Relaxed structures from a DFT study of CH3O adsorbed on Si-terminated CoSi2(111)

They can include metastable forms and reference structures, such as a clean host or a free molecule. Learned potentials proposed many of the starting structures, and made any amorphous part.

A slab (CCo36H3OSi72), relaxed in rev-vdW-DF2 with the first 54 atoms held:
113
Lattice="11.3475 0 0 -5.6737 9.8272 0 0 0 27.5" pbc="T T F"
Si 0 2.184 6
Si 3.783 2.184 6
Si 7.565 2.184 6
Si -1.891 5.46 6
Si 1.891 5.46 6
Si 5.674 5.46 6
Si -3.782 8.735 6
Si 0 8.735 6
Si 3.783 8.735 6
Co 1.891 1.092 6.772
Co 5.674 1.092 6.772
Co 9.456 1.092 6.772
Co 0 4.368 6.772
Co 3.783 4.368 6.772
Co 7.565 4.368 6.772
Co -1.891 7.643 6.772
Co 1.891 7.643 6.772
Co 5.674 7.643 6.772
Si 0 0 7.544
Si 3.783 0 7.544
Si 7.565 0 7.544
Si -1.891 3.276 7.544
Si 1.891 3.276 7.544
Si 5.674 3.276 7.544
Si -3.783 6.552 7.544
Si 0 6.552 7.544
Si 3.783 6.552 7.544
Si 1.891 1.092 9.088
Si 5.674 1.092 9.088
Si 9.456 1.092 9.088
Si 0 4.368 9.088
Si 3.783 4.368 9.088
Si 7.565 4.368 9.088
Si -1.891 7.643 9.088
Si 1.891 7.643 9.088
Si 5.674 7.643 9.088
Co 0 0 9.861
Co 3.783 0 9.861
Co 7.565 0 9.861
Co -1.891 3.276 9.861
Co 1.891 3.276 9.861
Co 5.674 3.276 9.861
Co -3.783 6.552 9.861
Co 0 6.552 9.861
Co 3.783 6.552 9.861
Si 0 2.184 10.633
Si 3.783 2.184 10.633
Si 7.565 2.184 10.633
Si -1.891 5.46 10.633
Si 1.891 5.46 10.633
Si 5.674 5.46 10.633
Si -3.782 8.735 10.633
Si 0 8.735 10.633
Si 3.783 8.735 10.633
Si -1.858 3.256 12.193
Si 1.925 3.256 12.196
Si 5.707 3.254 12.193
Si -3.75 6.533 12.18
Si 0.034 6.533 12.193
Si 3.815 6.532 12.192
Si -5.64 9.809 12.192
Si -1.856 9.808 12.193
Si 1.925 9.807 12.188
Co 0.03 2.167 12.945
Co 3.812 2.166 12.945
Co 7.595 2.16 12.932
Co -1.859 5.441 12.943
Co 1.921 5.442 12.945
Co 5.701 5.439 12.942
Co -3.751 8.722 12.944
Co 0.035 8.72 12.935
Co 3.809 8.72 12.933
Si 1.916 1.077 13.712
Si 5.699 1.078 13.71
Si 9.48 1.077 13.709
Si 0.024 4.354 13.712
Si 3.808 4.353 13.712
Si 7.59 4.355 13.681
Si -1.869 7.628 13.684
Si 1.917 7.63 13.709
Si 5.702 7.627 13.683
Si 7.591 2.156 15.244
Si 0.038 8.728 15.246
Si 3.798 8.727 15.246
Si 0.024 2.169 15.263
Si 3.811 2.168 15.264
Si -1.869 5.45 15.278
Si 1.917 5.447 15.263
Si 5.703 5.449 15.276
Si -3.756 8.714 15.279
Co 1.915 1.085 16.015
Co 5.7 1.078 16.017
Co 9.479 1.077 16.015
Co 7.588 4.346 15.958
Co 0.026 4.353 16.015
Co 3.803 4.352 16.016
Co -1.858 7.638 15.96
Co 1.917 7.633 16.014
Co 5.691 7.636 15.959
Si -1.884 3.267 16.671
Si 1.909 3.268 16.691
Si 5.703 3.268 16.671
Si 0.015 6.55 16.673
Si 3.808 6.549 16.674
Si -5.659 9.809 16.674
Si -1.868 9.81 16.674
Si 1.911 9.817 16.697
Si 7.58 6.522 16.787
O 7.604 6.464 18.444
H -4.703 8.158 19.209
H -2.909 8.237 19.178
C -3.776 7.574 19.34
H -3.74 7.174 20.362

A slab (CCo36H3OSi72), relaxed in rev-vdW-DF2 with the first 54 atoms held:
113
Lattice="11.3475 0 0 -5.6737 9.8272 0 0 0 27.5" pbc="T T F"
Si 0 2.184 6
Si 3.783 2.184 6
Si 7.565 2.184 6
Si -1.891 5.46 6
Si 1.891 5.46 6
Si 5.674 5.46 6
Si -3.782 8.735 6
Si 0 8.735 6
Si 3.783 8.735 6
Co 1.891 1.092 6.772
Co 5.674 1.092 6.772
Co 9.456 1.092 6.772
Co 0 4.368 6.772
Co 3.783 4.368 6.772
Co 7.565 4.368 6.772
Co -1.891 7.643 6.772
Co 1.891 7.643 6.772
Co 5.674 7.643 6.772
Si 0 0 7.544
Si 3.783 0 7.544
Si 7.565 0 7.544
Si -1.891 3.276 7.544
Si 1.891 3.276 7.544
Si 5.674 3.276 7.544
Si -3.783 6.552 7.544
Si 0 6.552 7.544
Si 3.783 6.552 7.544
Si 1.891 1.092 9.088
Si 5.674 1.092 9.088
Si 9.456 1.092 9.088
Si 0 4.368 9.088
Si 3.783 4.368 9.088
Si 7.565 4.368 9.088
Si -1.891 7.643 9.088
Si 1.891 7.643 9.088
Si 5.674 7.643 9.088
Co 0 0 9.861
Co 3.783 0 9.861
Co 7.565 0 9.861
Co -1.891 3.276 9.861
Co 1.891 3.276 9.861
Co 5.674 3.276 9.861
Co -3.783 6.552 9.861
Co 0 6.552 9.861
Co 3.783 6.552 9.861
Si 0 2.184 10.633
Si 3.783 2.184 10.633
Si 7.565 2.184 10.633
Si -1.891 5.46 10.633
Si 1.891 5.46 10.633
Si 5.674 5.46 10.633
Si -3.782 8.735 10.633
Si 0 8.735 10.633
Si 3.783 8.735 10.633
Si -1.858 3.263 12.188
Si 1.926 3.261 12.194
Si 5.702 3.261 12.185
Si -3.765 6.53 12.195
Si 0.039 6.526 12.194
Si 3.812 6.527 12.194
Si -5.643 9.809 12.189
Si -1.864 9.825 12.194
Si 1.919 9.806 12.187
Co 0.031 2.169 12.931
Co 7.596 2.167 12.921
Co -1.864 5.447 12.93
Co -3.756 8.722 12.939
Co 0.022 8.715 12.927
Co 3.81 8.716 12.931
Co 3.811 2.189 12.962
Co 1.93 5.435 12.958
Co 5.686 5.434 12.96
Si 1.916 1.083 13.713
Si 5.7 1.083 13.69
Si 9.485 1.075 13.694
Si 7.585 4.349 13.703
Si 0.021 4.353 13.71
Si -1.871 7.63 13.708
Si 1.914 7.63 13.705
Si 5.694 7.627 13.712
Si 3.801 4.359 13.791
Si 7.633 2.144 15.215
Si 0.015 2.171 15.242
Si -1.882 5.443 15.241
Si 0.016 8.725 15.236
Si 3.8 8.729 15.241
Si 3.818 2.191 15.274
Si 1.924 5.437 15.277
Si 5.687 5.43 15.271
Si -3.766 8.727 15.256
Co 1.923 1.086 16.019
Co 5.704 1.086 15.982
Co 9.494 1.07 16.002
Co 7.572 4.338 16.005
Co 0.004 4.366 16.012
Co -1.874 7.632 16.013
Co 1.892 7.637 16.006
Co 5.696 7.622 16.017
Co 3.779 4.373 16.168
Si 1.817 3.242 16.689
Si 5.797 3.189 16.729
Si -1.884 3.262 16.69
Si -3.753 6.533 16.669
Si -0.003 6.552 16.691
Si 3.77 6.631 16.673
Si -5.652 9.816 16.703
Si -1.861 9.811 16.669
Si 1.906 9.825 16.683
O 4.711 3.692 17.961
H 5.657 5.386 18.785
C 5.045 4.523 19.091
H 4.103 4.868 19.535
H 5.603 3.913 19.816

A slab (CCo36H3OSi72), relaxed in rev-vdW-DF2 with the first 54 atoms held:
113
Lattice="11.3475 0 0 -5.6737 9.8272 0 0 0 27.5" pbc="T T F"
Si 0 2.184 6
Si 3.783 2.184 6
Si 7.565 2.184 6
Si -1.891 5.46 6
Si 1.891 5.46 6
Si 5.674 5.46 6
Si -3.782 8.735 6
Si 0 8.735 6
Si 3.783 8.735 6
Co 1.891 1.092 6.772
Co 5.674 1.092 6.772
Co 9.456 1.092 6.772
Co 0 4.368 6.772
Co 3.783 4.368 6.772
Co 7.565 4.368 6.772
Co -1.891 7.643 6.772
Co 1.891 7.643 6.772
Co 5.674 7.643 6.772
Si 0 0 7.544
Si 3.783 0 7.544
Si 7.565 0 7.544
Si -1.891 3.276 7.544
Si 1.891 3.276 7.544
Si 5.674 3.276 7.544
Si -3.783 6.552 7.544
Si 0 6.552 7.544
Si 3.783 6.552 7.544
Si 1.891 1.092 9.088
Si 5.674 1.092 9.088
Si 9.456 1.092 9.088
Si 0 4.368 9.088
Si 3.783 4.368 9.088
Si 7.565 4.368 9.088
Si -1.891 7.643 9.088
Si 1.891 7.643 9.088
Si 5.674 7.643 9.088
Co 0 0 9.861
Co 3.783 0 9.861
Co 7.565 0 9.861
Co -1.891 3.276 9.861
Co 1.891 3.276 9.861
Co 5.674 3.276 9.861
Co -3.783 6.552 9.861
Co 0 6.552 9.861
Co 3.783 6.552 9.861
Si 0 2.184 10.633
Si 3.783 2.184 10.633
Si 7.565 2.184 10.633
Si -1.891 5.46 10.633
Si 1.891 5.46 10.633
Si 5.674 5.46 10.633
Si -3.782 8.735 10.633
Si 0 8.735 10.633
Si 3.783 8.735 10.633
Si -1.858 3.27 12.194
Si 1.919 3.259 12.188
Si 5.709 3.259 12.188
Si -3.746 6.539 12.195
Si 0.028 6.535 12.193
Si 3.814 6.534 12.188
Si -5.635 9.8 12.195
Si -1.864 9.806 12.187
Si 1.911 9.797 12.194
Co 0.026 2.165 12.93
Co 3.811 2.171 12.924
Co 7.599 2.164 12.925
Co 1.918 5.446 12.931
Co 5.705 5.446 12.932
Co 3.81 8.714 12.94
Co -1.862 5.46 12.956
Co -3.742 8.713 12.961
Co 0.008 8.708 12.961
Si 1.92 1.08 13.703
Si 5.694 1.078 13.689
Si 9.481 1.077 13.705
Si 0.025 4.355 13.709
Si 3.805 4.362 13.694
Si 7.589 4.353 13.703
Si 1.91 7.63 13.714
Si 5.701 7.63 13.715
Si -1.871 7.625 13.789
Si 0.033 2.163 15.242
Si 3.804 2.227 15.217
Si 7.589 2.163 15.233
Si 1.917 5.441 15.241
Si 5.694 5.44 15.242
Si -1.865 5.459 15.276
Si -3.742 8.726 15.272
Si -0.001 8.725 15.274
Si 3.806 8.714 15.256
Co 1.935 1.079 16.006
Co 5.684 1.087 15.981
Co 9.479 1.077 16.01
Co 0.022 4.337 16.01
Co 7.591 4.333 16.004
Co 3.804 4.379 16.002
Co 1.903 7.639 16.019
Co 5.704 7.638 16.021
Co -1.876 7.601 16.162
Si 0.018 0.008 16.674
Si 7.58 0.007 16.666
Si 3.815 0.121 16.729
Si -1.873 3.248 16.686
Si 1.917 3.264 16.691
Si 5.686 3.263 16.681
Si 0.08 6.478 16.685
Si 7.522 6.47 16.671
Si 3.799 6.551 16.704
O -1.752 8.76 17.962
H -3.694 8.738 18.782
C -2.642 8.634 19.089
H -2.476 7.642 19.53
H -2.389 9.417 19.818

A slab (CCo36H3OSi72), relaxed in rev-vdW-DF2 with the first 54 atoms held:
113
Lattice="11.3475 0 0 -5.6737 9.8272 0 0 0 27.5" pbc="T T F"
Si 0 2.184 6
Si 3.783 2.184 6
Si 7.565 2.184 6
Si -1.891 5.46 6
Si 1.891 5.46 6
Si 5.674 5.46 6
Si -3.782 8.735 6
Si 0 8.735 6
Si 3.783 8.735 6
Co 1.891 1.092 6.772
Co 5.674 1.092 6.772
Co 9.456 1.092 6.772
Co 0 4.368 6.772
Co 3.783 4.368 6.772
Co 7.565 4.368 6.772
Co -1.891 7.643 6.772
Co 1.891 7.643 6.772
Co 5.674 7.643 6.772
Si 0 0 7.544
Si 3.783 0 7.544
Si 7.565 0 7.544
Si -1.891 3.276 7.544
Si 1.891 3.276 7.544
Si 5.674 3.276 7.544
Si -3.783 6.552 7.544
Si 0 6.552 7.544
Si 3.783 6.552 7.544
Si 1.891 1.092 9.088
Si 5.674 1.092 9.088
Si 9.456 1.092 9.088
Si 0 4.368 9.088
Si 3.783 4.368 9.088
Si 7.565 4.368 9.088
Si -1.891 7.643 9.088
Si 1.891 7.643 9.088
Si 5.674 7.643 9.088
Co 0 0 9.861
Co 3.783 0 9.861
Co 7.565 0 9.861
Co -1.891 3.276 9.861
Co 1.891 3.276 9.861
Co 5.674 3.276 9.861
Co -3.783 6.552 9.861
Co 0 6.552 9.861
Co 3.783 6.552 9.861
Si 0 2.184 10.633
Si 3.783 2.184 10.633
Si 7.565 2.184 10.633
Si -1.891 5.46 10.633
Si 1.891 5.46 10.633
Si 5.674 5.46 10.633
Si -3.782 8.735 10.633
Si 0 8.735 10.633
Si 3.783 8.735 10.633
Si -1.858 3.256 12.193
Si 1.924 3.256 12.196
Si 5.707 3.255 12.193
Si -3.751 6.534 12.18
Si 0.034 6.533 12.193
Si 3.814 6.532 12.192
Si -5.641 9.809 12.192
Si -1.857 9.809 12.193
Si 1.925 9.807 12.188
Co 0.029 2.167 12.945
Co 3.812 2.166 12.945
Co 7.595 2.16 12.932
Co -1.859 5.441 12.943
Co 1.92 5.442 12.945
Co 5.7 5.439 12.943
Co -3.752 8.722 12.944
Co 0.034 8.72 12.934
Co 3.809 8.72 12.933
Si 1.915 1.077 13.712
Si 5.699 1.078 13.71
Si 9.48 1.077 13.709
Si 0.023 4.354 13.711
Si 3.807 4.354 13.712
Si 7.589 4.355 13.681
Si -1.869 7.628 13.684
Si 1.917 7.63 13.709
Si 5.701 7.627 13.683
Si 7.59 2.156 15.244
Si 0.036 8.728 15.246
Si 3.797 8.727 15.246
Si 0.023 2.17 15.263
Si 3.81 2.169 15.264
Si -1.87 5.45 15.277
Si 1.916 5.447 15.263
Si 5.702 5.45 15.276
Si -3.758 8.714 15.279
Co 1.914 1.085 16.015
Co 5.699 1.078 16.016
Co 9.477 1.078 16.014
Co 7.588 4.346 15.957
Co 0.025 4.353 16.015
Co 3.803 4.352 16.016
Co -1.86 7.638 15.96
Co 1.915 7.633 16.014
Co 5.689 7.637 15.958
Si -1.885 3.267 16.671
Si 1.908 3.268 16.691
Si 5.702 3.268 16.67
Si 3.806 6.549 16.673
Si 0.013 6.55 16.673
Si -5.66 9.81 16.674
Si -1.869 9.81 16.674
Si 1.91 9.817 16.697
Si 7.58 6.522 16.786
O 7.591 6.46 18.443
H -4.644 8.201 19.191
H -2.848 8.185 19.2
C -3.753 7.569 19.341
H -3.763 7.166 20.362
